Relaxed structures from a DFT study of N2H4 adsorbed on Si0.5Ge0.5(100)-(2×1), with one H on each dimer atom

They can include metastable forms and reference structures, such as a clean host or a free molecule. Learned potentials proposed many of the starting structures, and made any amorphous part.

A slab (Ge28H28N2Si28), relaxed in r2SCAN+rVV10 with the first 32 atoms held:
86
Lattice="11.0667 0 0 0 11.0667 0 0 0 28" pbc="T T F"
H 3.598 0.842 5.015
H 9.121 0.841 5.006
H 4.704 1.916 5.021
H 10.257 1.954 5.036
H 0.807 3.582 5.037
H 6.372 3.599 5.017
H 1.93 4.685 5.029
H 7.483 4.721 5.046
H 9.133 6.326 5.044
H 3.584 6.371 5
H 4.724 7.489 5.036
H 10.237 7.505 5.044
H 0.831 9.102 5.049
H 6.342 9.119 5.042
H 1.928 10.234 5.017
H 7.467 10.225 5.018
Ge 2.767 0 5.959
Ge 8.3 0 5.959
Si 0 2.767 5.959
Ge 5.533 2.767 5.959
Ge 2.767 5.533 5.959
Si 8.3 5.533 5.959
Si 0 8.3 5.959
Si 5.533 8.3 5.959
Si 1.383 1.383 7.343
Ge 6.917 1.383 7.343
Si 4.15 4.15 7.343
Ge 9.683 4.15 7.343
Si 1.383 6.917 7.343
Si 6.917 6.917 7.343
Ge 4.15 9.683 7.343
Ge 9.683 9.683 7.343
Si 2.725 2.806 8.673
Si 0.049 5.515 8.704
Ge 5.533 5.534 8.72
Ge 2.751 8.279 8.743
Si 8.259 8.303 8.689
Si 5.553 11.046 8.714
Ge 11.065 0.044 8.76
Ge 8.334 2.737 8.787
Ge 4.12 1.384 9.981
Ge 9.669 6.907 9.99
Si 1.366 4.127 10.131
Si 6.935 4.162 10.056
Si 1.389 9.698 10.06
Si 9.712 1.39 10.231
Ge 4.164 6.922 10.219
Ge 6.914 9.671 10.172
Si 8.281 5.544 11.35
Si 2.771 11.054 11.348
Ge 5.534 2.778 11.362
Ge 11.032 8.346 11.381
Si 0.035 2.759 11.573
Ge 2.724 5.497 11.607
Si 5.545 8.307 11.635
Ge 8.346 11.054 11.655
Si 1.461 1.284 12.81
Ge 9.634 4.237 12.841
Si 6.996 6.841 12.836
Si 4.085 9.773 12.829
Ge 6.825 1.44 12.932
Ge 4.22 4.082 12.937
Ge 1.279 6.988 12.916
Si 9.766 9.614 12.968
Si 4.98 0.464 14.099
Ge 3.25 2.186 14.134
Ge 7.764 3.344 14.143
Si 6.053 5.091 14.101
Si 10.525 6.043 14.128
Ge 8.794 7.766 14.139
Ge 2.277 8.866 14.114
Si 0.533 10.587 14.071
H 5.317 0.054 15.497
H 5.716 5.497 15.497
H 10.874 5.632 15.521
H 0.257 11.017 15.476
H 8.98 0.864 15.585
H 2.822 2.523 15.572
H 8.168 3.027 15.598
H 8.348 8.085 15.569
H 2.679 8.529 15.56
N 8.493 11.044 15.691
H 7.505 0.187 15.771
H 9.682 9.787 16.664
N 8.882 10.367 16.89
H 9.182 11.026 17.603

A slab (Ge28H28N2Si28), relaxed in r2SCAN+rVV10 with the first 32 atoms held:
86
Lattice="11.0667 0 0 0 11.0667 0 0 0 28" pbc="T T F"
H 3.598 0.842 5.015
H 9.121 0.841 5.006
H 4.704 1.916 5.021
H 10.257 1.954 5.036
H 0.807 3.582 5.037
H 6.372 3.599 5.017
H 1.93 4.685 5.029
H 7.483 4.721 5.046
H 9.133 6.326 5.044
H 3.584 6.371 5
H 4.724 7.489 5.036
H 10.237 7.505 5.044
H 0.831 9.102 5.049
H 6.342 9.119 5.042
H 1.928 10.234 5.017
H 7.467 10.225 5.018
Ge 2.767 0 5.959
Ge 8.3 0 5.959
Si 0 2.767 5.959
Ge 5.533 2.767 5.959
Ge 2.767 5.533 5.959
Si 8.3 5.533 5.959
Si 0 8.3 5.959
Si 5.533 8.3 5.959
Si 1.383 1.383 7.343
Ge 6.917 1.383 7.343
Si 4.15 4.15 7.343
Ge 9.683 4.15 7.343
Si 1.383 6.917 7.343
Si 6.917 6.917 7.343
Ge 4.15 9.683 7.343
Ge 9.683 9.683 7.343
Si 2.724 2.807 8.673
Si 0.049 5.515 8.704
Ge 5.533 5.534 8.72
Ge 2.75 8.28 8.743
Si 8.259 8.303 8.688
Si 5.553 11.046 8.715
Ge 11.064 0.044 8.76
Ge 8.333 2.737 8.787
Ge 4.119 1.384 9.981
Ge 9.669 6.908 9.99
Si 1.365 4.127 10.132
Si 6.934 4.162 10.056
Si 1.388 9.698 10.06
Si 9.712 1.391 10.232
Ge 4.163 6.922 10.218
Ge 6.915 9.671 10.171
Si 8.282 5.542 11.348
Si 2.768 11.056 11.348
Ge 5.533 2.777 11.362
Ge 11.032 8.346 11.382
Si 0.035 2.758 11.575
Ge 2.724 5.497 11.607
Si 5.543 8.31 11.633
Ge 8.345 11.056 11.655
Si 1.457 1.282 12.814
Ge 9.634 4.235 12.842
Si 6.991 6.838 12.831
Si 4.083 9.774 12.827
Ge 6.826 1.442 12.933
Ge 4.22 4.083 12.937
Ge 1.285 6.993 12.917
Si 9.774 9.624 12.967
Si 4.976 0.469 14.096
Ge 3.245 2.19 14.135
Ge 7.768 3.342 14.146
Si 6.056 5.088 14.102
Si 10.533 6.04 14.126
Ge 8.802 7.76 14.119
Ge 2.274 8.875 14.116
Si 0.527 10.596 14.089
H 5.308 0.054 15.494
H 5.717 5.501 15.496
H 10.869 5.639 15.524
H 0.248 11.025 15.488
H 2.823 2.524 15.574
H 8.172 3.022 15.599
H 8.36 8.069 15.562
H 2.686 8.526 15.556
H 7.525 10.411 15.559
N 8.381 10.944 15.691
H 8.116 0.85 15.795
H 9.691 9.802 16.652
N 9.064 10.562 16.89
H 8.413 10.207 17.584

A slab (Ge28H28N2Si28), relaxed in r2SCAN+rVV10 with the first 32 atoms held:
86
Lattice="11.0667 0 0 0 11.0667 0 0 0 28" pbc="T T F"
H 3.598 0.842 5.015
H 9.121 0.841 5.006
H 4.704 1.916 5.021
H 10.257 1.954 5.036
H 0.807 3.582 5.037
H 6.372 3.599 5.017
H 1.93 4.685 5.029
H 7.483 4.721 5.046
H 9.133 6.326 5.044
H 3.584 6.371 5
H 4.724 7.489 5.036
H 10.237 7.505 5.044
H 0.831 9.102 5.049
H 6.342 9.119 5.042
H 1.928 10.234 5.017
H 7.467 10.225 5.018
Ge 2.767 0 5.959
Ge 8.3 0 5.959
Si 0 2.767 5.959
Ge 5.533 2.767 5.959
Ge 2.767 5.533 5.959
Si 8.3 5.533 5.959
Si 0 8.3 5.959
Si 5.533 8.3 5.959
Si 1.383 1.383 7.343
Ge 6.917 1.383 7.343
Si 4.15 4.15 7.343
Ge 9.683 4.15 7.343
Si 1.383 6.917 7.343
Si 6.917 6.917 7.343
Ge 4.15 9.683 7.343
Ge 9.683 9.683 7.343
Si 2.724 2.807 8.673
Si 0.048 5.516 8.704
Ge 5.533 5.534 8.72
Ge 2.751 8.279 8.743
Si 8.26 8.303 8.689
Si 5.553 11.046 8.714
Ge 11.064 0.044 8.76
Ge 8.333 2.737 8.787
Ge 4.12 1.383 9.98
Ge 9.669 6.908 9.991
Si 1.366 4.127 10.131
Si 6.935 4.162 10.057
Si 1.387 9.697 10.059
Si 9.711 1.39 10.232
Ge 4.164 6.922 10.219
Ge 6.915 9.67 10.172
Si 8.281 5.544 11.35
Si 2.77 11.054 11.345
Ge 5.533 2.777 11.362
Ge 11.03 8.347 11.382
Si 0.034 2.76 11.572
Ge 2.723 5.498 11.607
Si 5.546 8.306 11.635
Ge 8.347 11.053 11.656
Si 1.459 1.284 12.808
Ge 9.637 4.239 12.841
Si 6.998 6.842 12.838
Si 4.084 9.772 12.825
Ge 6.826 1.44 12.932
Ge 4.22 4.084 12.937
Ge 1.28 6.989 12.916
Si 9.766 9.613 12.972
Si 4.975 0.467 14.093
Ge 3.246 2.189 14.132
Ge 7.767 3.344 14.141
Si 6.054 5.091 14.101
Si 10.526 6.044 14.13
Ge 8.796 7.766 14.145
Ge 2.276 8.869 14.113
Si 0.531 10.588 14.071
H 5.304 0.052 15.493
H 5.718 5.495 15.498
H 10.877 5.629 15.521
H 0.267 11.028 15.475
H 2.821 2.521 15.572
H 8.173 3.026 15.597
H 8.359 8.091 15.577
H 2.682 8.532 15.558
H 8.582 0.893 15.698
H 7.444 10.79 15.662
N 8.444 10.952 15.696
H 9.907 10.128 16.751
N 8.929 10.345 16.901
H 8.882 10.994 17.681

A slab (Ge28H28N2Si28), relaxed in r2SCAN+rVV10 with the first 32 atoms held:
86
Lattice="11.0667 0 0 0 11.0667 0 0 0 28" pbc="T T F"
H 3.598 0.842 5.015
H 9.121 0.841 5.006
H 4.704 1.916 5.021
H 10.257 1.954 5.036
H 0.807 3.582 5.037
H 6.372 3.599 5.017
H 1.93 4.685 5.029
H 7.483 4.721 5.046
H 9.133 6.326 5.044
H 3.584 6.371 5
H 4.724 7.489 5.036
H 10.237 7.505 5.044
H 0.831 9.102 5.049
H 6.342 9.119 5.042
H 1.928 10.234 5.017
H 7.467 10.225 5.018
Ge 2.767 0 5.959
Ge 8.3 0 5.959
Si 0 2.767 5.959
Ge 5.533 2.767 5.959
Ge 2.767 5.533 5.959
Si 8.3 5.533 5.959
Si 0 8.3 5.959
Si 5.533 8.3 5.959
Si 1.383 1.383 7.343
Ge 6.917 1.383 7.343
Si 4.15 4.15 7.343
Ge 9.683 4.15 7.343
Si 1.383 6.917 7.343
Si 6.917 6.917 7.343
Ge 4.15 9.683 7.343
Ge 9.683 9.683 7.343
Si 2.726 2.811 8.671
Si 0.046 5.518 8.704
Ge 5.537 5.53 8.725
Ge 2.76 8.271 8.744
Si 8.256 8.301 8.686
Si 5.545 11.049 8.714
Ge 11.062 0.047 8.757
Ge 8.332 2.742 8.789
Ge 4.122 1.397 9.984
Ge 9.65 6.894 9.993
Si 1.397 9.7 10.045
Si 1.373 4.136 10.129
Si 6.937 4.163 10.07
Si 9.716 1.397 10.228
Ge 4.167 6.912 10.232
Ge 6.898 9.66 10.161
Ge 11.048 8.328 11.349
Si 2.765 11.065 11.338
Ge 5.559 2.757 11.377
Si 8.283 5.531 11.383
Si 0.042 2.781 11.562
Ge 2.745 5.474 11.634
Ge 8.326 11.051 11.616
Si 5.547 8.296 11.653
Si 1.454 1.303 12.793
Si 4.075 9.79 12.822
Ge 6.862 1.431 12.944
Ge 9.635 4.21 12.86
Si 6.995 6.82 12.883
Ge 1.274 6.994 12.921
Si 9.761 9.607 12.886
Ge 4.26 4.044 12.97
H 3.916 6.98 14.029
Si 0.451 10.647 14.034
Si 5.01 0.448 14.101
Ge 3.256 2.148 14.136
Ge 7.738 3.361 14.136
Si 10.523 6.04 14.128
Ge 8.811 7.787 14.125
Ge 2.198 8.958 14.087
Si 5.971 5.175 14.259
N 4.401 6.611 14.851
H 4.845 7.397 15.321
H 0.124 11.045 15.434
H 5.337 0.013 15.492
H 8.22 2.942 15.544
H 3.348 5.046 15.462
H 10.886 5.665 15.528
H 2.822 2.493 15.573
H 8.403 8.172 15.557
H 2.568 8.67 15.56
H 6.098 5.162 15.747
N 3.508 5.999 15.784
H 2.614 6.486 15.766
